Relaxed structures: Cu2FeI4

In Cu2FeI4, every I atom was replaced by Cl or Br. Each began in the structure of Cu2FeI4, and the atoms and the lattice relaxed within its symmetry.

Cu2FeI4 (I-42m), spin-polarized, relaxed in HSE06 (our DFT code):
{"group": "I-42m", "cell": {"a": 6.158, "c": 12.201}, "sites": [["Cu", "4d", 0, 0.5, 0.25], ["Fe", "2a", 0, 0, 0], ["I", "8i", 0.249, 0.249, 0.1269]]}

Cu2FeI4 (I-42m), spin-polarized, relaxed in BEEF-vdW (VASP):
{"group": "I-42m", "cell": {"a": 6.189, "c": 12.268}, "sites": [["Cu", "4d", 0, 0.5, 0.25], ["Fe", "2a", 0, 0, 0], ["I", "8i", 0.2478, 0.2478, 0.1254]]}

Cu2FeI4 (I-42m), spin-polarized, relaxed in r2SCAN+rVV10 (our DFT code):
{"group": "I-42m", "cell": {"a": 5.975, "c": 11.92}, "sites": [["Cu", "4d", 0, 0.5, 0.25], ["Fe", "2a", 0, 0, 0], ["I", "8i", 0.244, 0.244, 0.6242]]}

Cu2FeI4 (I-42m), spin-polarized, relaxed in HSE03 (our DFT code):
{"group": "I-42m", "cell": {"a": 6.161, "c": 12.209}, "sites": [["Cu", "4d", 0, 0.5, 0.25], ["Fe", "2a", 0, 0, 0], ["I", "8i", 0.2488, 0.2488, 0.1269]]}

Cu2FeI4 (I-42m), spin-polarized, relaxed in LDA (SIESTA):
{"group": "I-42m", "cell": {"a": 5.799, "c": 11.404}, "sites": [["Cu", "4d", 0, 0.5, 0.25], ["Fe", "2a", 0, 0, 0], ["I", "8i", 0.2378, 0.2378, 0.6186]]}

Cu2FeCl4 (I-42m), spin-polarized, relaxed in PBEsol (our DFT code):
{"group": "I-42m", "cell": {"a": 5.264, "c": 10.523}, "sites": [["Cl", "8i", 0.2482, 0.2482, 0.125], ["Cu", "4d", 0, 0.5, 0.25], ["Fe", "2a", 0, 0, 0]]}

Cu2FeCl4 (I-42m), spin-polarized, relaxed in r2SCAN (our DFT code):
{"group": "I-42m", "cell": {"a": 5.333, "c": 10.78}, "sites": [["Cl", "8i", 0.2466, 0.2466, 0.1263], ["Cu", "4d", 0, 0.5, 0.25], ["Fe", "2a", 0, 0, 0]]}

Cu2FeCl4 (I-42m), spin-polarized, relaxed in BEEF-vdW (VASP):
{"group": "I-42m", "cell": {"a": 5.47, "c": 10.997}, "sites": [["Cl", "8i", 0.2431, 0.2431, 0.1257], ["Cu", "4d", 0, 0.5, 0.25], ["Fe", "2a", 0, 0, 0]]}

Cu2FeCl4 (I-42m), spin-polarized, relaxed in r2SCAN+rVV10 (our DFT code):
{"group": "I-42m", "cell": {"a": 5.248, "c": 10.699}, "sites": [["Cl", "8i", 0.2468, 0.2468, 0.6236], ["Cu", "4d", 0, 0.5, 0.25], ["Fe", "2a", 0, 0, 0]]}

Cu2FeCl4 (I-42m), spin-polarized, relaxed in HSE03 (our DFT code):
{"group": "I-42m", "cell": {"a": 5.504, "c": 10.918}, "sites": [["Cl", "8i", 0.2381, 0.2381, 0.1286], ["Cu", "4d", 0, 0.5, 0.25], ["Fe", "2a", 0, 0, 0]]}

Cu2FeBr4 (I-42m), spin-polarized, relaxed in PBEsol (our DFT code):
{"group": "I-42m", "cell": {"a": 5.548, "c": 11.033}, "sites": [["Br", "8i", 0.2468, 0.2468, 0.6231], ["Cu", "4d", 0, 0.5, 0.25], ["Fe", "2a", 0, 0, 0]]}

Cu2FeBr4 (I-42m), spin-polarized, relaxed in r2SCAN (our DFT code):
{"group": "I-42m", "cell": {"a": 5.643, "c": 11.281}, "sites": [["Br", "8i", 0.2495, 0.2495, 0.625], ["Cu", "4d", 0, 0.5, 0.25], ["Fe", "2a", 0, 0, 0]]}

Cu2FeBr4 (I-42m), spin-polarized, relaxed in BEEF-vdW (VASP):
{"group": "I-42m", "cell": {"a": 5.794, "c": 11.528}, "sites": [["Br", "8i", 0.2465, 0.2465, 0.1247], ["Cu", "4d", 0, 0.5, 0.25], ["Fe", "2a", 0, 0, 0]]}

Cu2FeBr4 (I-42m), spin-polarized, relaxed in r2SCAN+rVV10 (our DFT code):
{"group": "I-42m", "cell": {"a": 5.564, "c": 11.165}, "sites": [["Br", "8i", 0.2438, 0.2438, 0.6228], ["Cu", "4d", 0, 0.5, 0.25], ["Fe", "2a", 0, 0, 0]]}

Cu2FeBr4 (I-42m), spin-polarized, relaxed in HSE03 (our DFT code):
{"group": "I-42m", "cell": {"a": 5.784, "c": 11.427}, "sites": [["Br", "8i", 0.2446, 0.2446, 0.1267], ["Cu", "4d", 0, 0.5, 0.25], ["Fe", "2a", 0, 0, 0]]}

Cu2FeBr4 (started in I-42m), spin-polarized, relaxed in LDA (SIESTA):
{"group": "P-42m", "cell": {"a": 5.417, "c": 10.538}, "sites": [["Br", "4n", 0.2343, 0.2343, 0.6161], ["Br", "4n", 0.2656, 0.2656, 0.1162], ["Cu", "4m", 0, 0.5, 0.2501], ["Fe", "1a", 0, 0, 0], ["Fe", "1b", 0.5, 0.5, 0.5]]}
